Relaxed structures from a DFT study of the aqueous cleavage of the Si-O bond of Si(OH)2-O in the ring Si(OH)2O(SiH2O)4 (a cluster model of SiO2) by HF; 3 further explicit waters

They can include metastable forms and fragments. Learned potentials proposed many of the starting structures.

The reactants' complex (1 F, 17 H, 10 O and 5 Si atoms, singlet), relaxed in B3LYP-D4 in a continuum of water:
33
pbc="F F F"
O -0.094 1.711 0.385
Si -0.799 1.114 -0.96
O -2.055 2.032 -1.42
O 0.277 1.117 -2.178
Si 1.225 0.244 -3.187
O 1.859 -1.035 -2.379
Si 2.964 -1.579 -1.304
O 2.497 -1.128 0.215
Si 1.627 -1.698 1.5
O 0.07 -1.914 1.065
Si -1.152 -1.894 -0.026
O -1.317 -0.403 -0.672
F -4.263 1.783 0.063
O -1.264 0.93 2.746
O 2.554 1.761 0.514
O -3.737 0.416 1.95
H 0.904 1.766 0.43
H -2.89 1.982 -0.899
H 0.413 -0.292 -4.295
H 2.311 1.126 -3.657
H 3 -3.051 -1.386
H 4.271 -0.948 -1.565
H 2.184 -2.997 1.924
H 1.702 -0.673 2.555
H -0.84 -2.84 -1.117
H -2.395 -2.25 0.679
H -4.04 1.197 0.899
H -0.769 1.206 1.938
H -0.821 0.125 3.055
H 2.757 0.81 0.432
H 2.948 2.17 -0.273
H -2.803 0.598 2.274
H -4.325 0.612 2.696

The products' complex (1 F, 17 H, 10 O and 5 Si atoms, singlet), relaxed in B3LYP-D4 in a continuum of water:
33
pbc="F F F"
O -0.573 2.291 0.38
Si -0.561 1.087 1.472
O -1.084 -0.328 0.9
O 0.889 0.895 2.149
Si 1.997 -0.072 2.877
O 1.427 -1.599 2.973
Si 0.802 -2.937 2.266
O 1.113 -2.936 0.662
Si 1.157 -2.218 -0.803
O 1.852 -0.743 -0.656
Si 2.309 0.685 -1.314
O 0.984 1.601 -1.67
F -1.557 1.606 2.625
O -2.644 -0.082 -1.272
O -0.762 0.397 -3.216
O -3.101 2.559 -0.874
H 0.004 2.15 -0.422
H -1.693 -0.329 0.113
H 2.208 0.42 4.252
H 3.237 -0.037 2.081
H -0.655 -2.972 2.499
H 1.472 -4.114 2.852
H -0.208 -2.089 -1.345
H 2 -3.059 -1.678
H 3.089 0.415 -2.542
H 3.081 1.441 -0.313
H -3.778 2.837 -0.238
H -3.411 -0.661 -1.402
H -2.999 0.836 -1.15
H -1.169 0.943 -3.906
H 0.318 1.202 -2.314
H -2.249 2.641 -0.395
H -1.495 0.17 -2.592

An intermediate (1 F, 17 H, 10 O and 5 Si atoms, singlet), relaxed in B3LYP-D4 in a continuum of water:
33
pbc="F F F"
O 0.912 -0.308 -0.839
Si 0.883 0.928 0.306
O 2.07 1.065 1.49
O -0.373 2.024 0.239
Si -0.952 3.141 -0.796
O -1.09 2.511 -2.307
Si -1.309 1.181 -3.233
O -2.188 0.062 -2.435
Si -2.58 -0.995 -1.254
O -2.505 -0.271 0.209
Si -1.688 -0.077 1.621
O -0.064 -0.108 1.392
F 1.84 1.918 -0.756
O 1.127 -2.957 -0.399
O 3.308 -1.111 2.588
O 1.1 -2.28 2.061
H 1.413 -0.078 -1.635
H 2.799 1.639 1.212
H -2.295 3.525 -0.313
H -0.068 4.32 -0.887
H 0.008 0.615 -3.59
H -2.066 1.584 -4.434
H -3.978 -1.41 -1.484
H -1.659 -2.15 -1.299
H -2.162 1.171 2.246
H -1.99 -1.234 2.494
H 2.038 -1.955 2.324
H 1 -2.003 -0.651
H 0.307 -3.402 -0.665
H 3.478 -0.984 3.535
H 2.93 -0.254 2.265
H 0.595 -1.402 1.867
H 1.157 -2.705 1.126

An intermediate (1 F, 17 H, 10 O and 5 Si atoms, singlet), relaxed in B3LYP-D4 in a continuum of water:
33
pbc="F F F"
O 1.869 0.419 -0.668
Si 1.429 1.618 0.401
O 2.41 2.015 1.669
O -0.124 2.178 0.393
Si -1.173 3.059 -0.495
O -1.469 2.293 -1.917
Si -1.359 0.929 -2.81
O -1.656 -0.389 -1.865
Si -2.533 -0.893 -0.565
O -1.928 -0.218 0.79
Si -0.883 0.008 2.018
O 0.695 0.155 1.471
F 2.042 2.853 -0.557
O 0.686 -3.573 0.663
O 0.803 -1.966 -1.507
O 2.213 -1.793 1.939
H 2.364 0.745 -1.435
H 2.301 1.492 2.475
H -2.431 3.143 0.271
H -0.63 4.396 -0.804
H 0.005 0.776 -3.346
H -2.374 1.003 -3.877
H -3.931 -0.442 -0.708
H -2.412 -2.361 -0.504
H -1.267 1.213 2.765
H -0.863 -1.197 2.87
H 1.712 -2.56 1.539
H 0.672 -3.047 -0.18
H 1.076 -4.428 0.426
H -0.053 -1.675 -1.864
H 1.2 -1.134 -1.155
H 1.342 -0.643 1.679
H 2.268 -1.977 2.89
